Relaxed point defects in GaN (P63mc)

Each is one defect in a periodic cell, named by the atoms that it adds and removes. Nearby atoms may have rearranged, and its site needn't be the most stable one. Unless it was free, the lattice is the bulk crystal's, which may come from another functional.

Ca in place of one Ga atom (CaGa35N36, charge -1), loosely relaxed in r2SCAN:
72
Lattice="9.5494 0 0 4.7747 8.27 0 0 0 10.3666" pbc="T T T"
N 4.779 4.594 1.945
N 9.552 7.349 1.939
N 3.183 1.834 1.955
N 6.372 1.834 1.955
N 7.966 4.592 1.956
N 11.141 4.591 1.955
N 6.37 7.355 1.956
N 12.735 7.354 1.956
N 9.552 1.836 2.228
Ga 1.599 0.916 2.645
Ga 4.777 0.916 2.579
Ga 7.956 0.916 2.644
Ga 3.185 3.674 2.579
Ga 6.372 3.673 2.579
Ga 9.553 3.68 2.644
Ga 4.778 6.434 2.579
Ga 7.962 6.432 2.579
Ga 11.142 6.431 2.579
N 4.782 0.917 4.53
N 3.195 3.681 4.53
N 6.371 3.679 4.531
N 4.782 6.432 4.532
N 7.967 6.436 4.531
N 11.145 6.437 4.531
N 1.618 0.912 4.597
N 7.948 0.911 4.596
N 9.558 3.7 4.596
Ga 3.205 1.846 5.183
Ga 6.361 1.845 5.183
Ga 9.557 1.841 5.192
Ga 4.783 4.597 5.181
Ga 7.955 4.605 5.185
Ga 11.16 4.606 5.183
Ga 6.375 7.341 5.185
Ga 12.737 7.341 5.184
Ga 9.556 7.353 5.181
N 6.349 1.849 7.115
N 3.205 1.85 7.115
N 4.779 4.593 7.134
N 7.941 4.603 7.117
N 11.166 4.602 7.116
N 6.368 7.327 7.117
N 9.553 7.349 7.134
N 12.737 7.325 7.116
N 9.552 1.835 7.164
Ga 7.926 0.897 7.748
Ga 1.629 0.9 7.751
Ga 4.777 0.921 7.785
Ga 3.187 3.674 7.777
Ga 6.371 3.673 7.777
Ga 9.554 3.711 7.752
Ga 4.778 6.432 7.777
Ga 7.958 6.429 7.785
Ga 11.147 6.427 7.786
N 1.813 0.802 9.628
N 7.752 0.798 9.628
N 9.56 3.924 9.628
N 4.781 0.922 9.727
N 3.194 3.68 9.731
N 6.375 3.677 9.731
N 4.782 6.438 9.731
N 7.964 6.433 9.727
N 11.149 6.432 9.728
Ga 9.556 7.353 10.346
Ga 3.208 1.826 10.356
Ga 6.354 1.824 10.357
Ca 9.55 1.835 10.352
Ga 4.784 4.599 10.36
Ga 7.971 4.621 10.357
Ga 11.145 4.618 10.357
Ga 6.398 7.347 10.357
Ga 12.715 7.345 10.357

Ca in place of one Ga atom (CaGa35N36, charge +1, atomic moments summing to 1.5 μB), loosely relaxed in r2SCAN:
72
Lattice="9.5494 0 0 4.7747 8.27 0 0 0 10.3666" pbc="T T T"
Ga 3.228 1.858 0.022
Ga 6.32 1.856 0.023
Ga 4.786 4.603 0.002
Ga 7.941 4.631 0.021
Ga 11.181 4.625 0.021
Ga 6.392 7.321 0.022
Ga 12.723 7.302 0.025
Ga 9.554 7.355 0.001
N 4.781 4.596 1.946
N 9.554 7.352 1.944
N 3.187 1.839 1.962
N 6.371 1.837 1.962
N 7.967 4.595 1.964
N 11.144 4.594 1.962
N 6.373 7.355 1.963
N 12.737 7.353 1.963
N 9.554 1.835 2.162
Ga 1.604 0.916 2.64
Ga 4.777 0.914 2.596
Ga 7.957 0.916 2.641
Ga 3.194 3.679 2.595
Ga 6.369 3.679 2.595
Ga 9.556 3.678 2.64
Ga 4.782 6.43 2.595
Ga 7.968 6.436 2.597
Ga 11.14 6.434 2.595
N 4.783 0.917 4.538
N 3.197 3.683 4.537
N 6.371 3.682 4.539
N 4.784 6.431 4.538
N 7.969 6.436 4.541
N 11.145 6.437 4.539
N 1.61 0.916 4.594
N 7.957 0.916 4.595
N 9.559 3.687 4.596
Ga 6.36 1.849 5.173
Ga 9.559 1.838 5.195
Ga 3.206 1.851 5.173
Ga 4.784 4.598 5.184
Ga 7.954 4.604 5.178
Ga 11.164 4.605 5.174
Ga 6.374 7.339 5.177
Ga 12.74 7.336 5.171
Ga 9.556 7.354 5.181
N 3.204 1.851 7.114
N 6.347 1.85 7.115
N 4.779 4.593 7.138
N 7.944 4.6 7.122
N 11.163 4.598 7.118
N 6.369 7.326 7.119
N 9.553 7.349 7.135
N 12.737 7.322 7.115
N 9.55 1.828 7.201
Ga 1.648 0.887 7.725
Ga 7.907 0.885 7.707
Ga 9.554 3.721 7.718
Ga 4.775 0.917 7.759
Ga 3.192 3.675 7.768
Ga 6.366 3.676 7.768
Ga 4.78 6.427 7.767
Ga 7.962 6.429 7.763
Ga 11.142 6.426 7.76
N 1.854 0.788 9.632
N 7.677 0.76 9.62
N 9.564 3.97 9.628
N 4.776 0.911 9.713
N 3.196 3.683 9.728
N 6.38 3.678 9.729
N 4.784 6.444 9.728
N 7.972 6.439 9.716
N 11.135 6.439 9.713
Ca 9.53 1.823 10.276

Ca in place of one Ga atom (CaGa35N36, atomic moments summing to 0.8 μB), loosely relaxed in r2SCAN:
72
Lattice="9.5494 0 0 4.7747 8.27 0 0 0 10.3666" pbc="T T T"
Ga 3.219 1.858 0.015
Ga 6.314 1.859 0.024
Ga 4.796 4.609 0
Ga 7.979 4.626 0.008
Ga 11.165 4.609 0.011
Ga 6.412 7.343 0.01
Ga 12.72 7.296 0.023
N 4.786 4.6 1.946
N 9.556 7.352 1.943
N 3.19 1.842 1.962
N 6.37 1.838 1.963
N 7.97 4.595 1.961
N 11.149 4.595 1.961
N 6.376 7.358 1.962
N 12.737 7.353 1.963
N 9.551 1.836 2.142
Ga 1.593 0.926 2.635
Ga 4.776 0.914 2.592
Ga 7.965 0.922 2.641
Ga 3.194 3.682 2.59
Ga 6.376 3.683 2.591
Ga 9.557 3.67 2.632
Ga 4.786 6.435 2.591
Ga 7.968 6.434 2.591
Ga 11.14 6.431 2.592
N 4.781 0.917 4.537
N 3.199 3.684 4.536
N 6.372 3.683 4.537
N 4.785 6.433 4.537
N 7.969 6.437 4.539
N 11.144 6.436 4.537
N 1.609 0.919 4.592
N 7.954 0.915 4.595
N 9.559 3.688 4.591
Ga 6.359 1.849 5.172
Ga 9.557 1.841 5.202
Ga 3.202 1.85 5.175
Ga 4.785 4.6 5.185
Ga 7.959 4.604 5.181
Ga 11.16 4.602 5.177
Ga 6.377 7.345 5.181
Ga 12.738 7.338 5.174
Ga 9.556 7.353 5.183
N 3.201 1.854 7.114
N 6.341 1.852 7.114
N 4.782 4.596 7.139
N 7.947 4.601 7.12
N 11.165 4.595 7.115
N 6.371 7.331 7.12
N 9.552 7.349 7.136
N 12.734 7.318 7.115
N 9.544 1.829 7.2
Ga 1.641 0.896 7.742
Ga 7.904 0.886 7.7
Ga 4.769 0.919 7.768
Ga 3.191 3.678 7.775
Ga 6.372 3.679 7.771
Ga 9.556 3.723 7.752
Ga 4.783 6.432 7.771
Ga 7.96 6.427 7.779
Ga 11.141 6.42 7.77
N 7.647 0.744 9.611
N 1.843 0.811 9.638
N 9.578 3.917 9.645
N 4.777 0.914 9.718
N 3.209 3.691 9.731
N 6.387 3.68 9.73
N 7.968 6.433 9.724
N 11.141 6.431 9.719
N 4.79 6.454 9.73
Ca 9.503 1.789 10.257
Ga 9.552 7.349 10.359
